Relaxed structures: Fe7Rh

One point defect at a time was put into Fe7Rh: Fe vacancy (next to 8 Fe); Fe vacancy (next to 6 Fe and 2 Rh). The perfect cell has 32 atoms. Its lattice was held, and the atoms relaxed.

Fe7Rh (Im-3m), spin-polarized, relaxed in r2SCAN:
{"group": "Im-3m", "cell": {"a": 5.8}, "sites": [["Fe", "6b", 0, 0, 0.5], ["Fe", "8c", 0.25, 0.25, 0.25], ["Rh", "2a", 0, 0, 0]]}

A neutral Fe vacancy (next to 8 Fe) in Fe7Rh (Im-3m), 32-atom cell, spin-polarized, relaxed in r2SCAN:
{"group": "I4/mmm", "cell": {"a": 8.202, "c": 11.599}, "sites": [["Fe", "2a", 0, 0, 0], ["Fe", "4d", 0, 0.5, 0.25], ["Fe", "8f", 0.25, 0.25, 0.25], ["Fe", "8h", 0.2452, 0.2452, 0], ["Fe", "16n", 0, 0.2404, 0.3804], ["Fe", "16n", 0, 0.252, 0.126], ["Rh", "4c", 0, 0.5, 0], ["Rh", "4e", 0, 0, 0.2478]]}

A neutral Fe vacancy (next to 8 Fe) in Fe7Rh (Im-3m), 32-atom cell, spin-polarized, relaxed in PBEsol:
{"group": "I4/mmm", "cell": {"a": 8.054, "c": 11.39}, "sites": [["Fe", "2a", 0, 0, 0], ["Fe", "4d", 0, 0.5, 0.25], ["Fe", "8f", 0.25, 0.25, 0.25], ["Fe", "8h", 0.2479, 0.2479, 0], ["Fe", "16n", 0, 0.2437, 0.3788], ["Fe", "16n", 0, 0.251, 0.1254], ["Rh", "4c", 0, 0.5, 0], ["Rh", "4e", 0, 0, 0.249]]}

A neutral Fe vacancy (next to 6 Fe and 2 Rh) in Fe7Rh (Im-3m), 32-atom cell, spin-polarized, relaxed in r2SCAN:
{"group": "R-3m", "cell": {"a": 8.202, "c": 20.091}, "sites": [["Fe", "3b", 0, 0, 0.5], ["Fe", "6c", 0, 0, 0.248], ["Fe", "9d", 0, 0.5, 0.5], ["Fe", "9e", 0, 0.5, 0], ["Fe", "18h", 0.0012, 0.5006, 0.8757], ["Fe", "18h", 0.002, 0.501, 0.2482], ["Fe", "18h", 0.0134, 0.5067, 0.6271], ["Rh", "6c", 0, 0, 0.1218], ["Rh", "6c", 0, 0, 0.3736]]}

A neutral Fe vacancy (next to 6 Fe and 2 Rh) in Fe7Rh (Im-3m), 32-atom cell, spin-polarized, relaxed in PBEsol:
{"group": "R-3m", "cell": {"a": 8.054, "c": 19.728}, "sites": [["Fe", "3b", 0, 0, 0.5], ["Fe", "6c", 0, 0, 0.2482], ["Fe", "9d", 0, 0.5, 0.5], ["Fe", "9e", 0, 0.5, 0], ["Fe", "18h", 0.0003, 0.5001, 0.2495], ["Fe", "18h", 0.0007, 0.5004, 0.875], ["Fe", "18h", 0.0056, 0.5028, 0.6259], ["Rh", "6c", 0, 0, 0.1211], ["Rh", "6c", 0, 0, 0.3746]]}
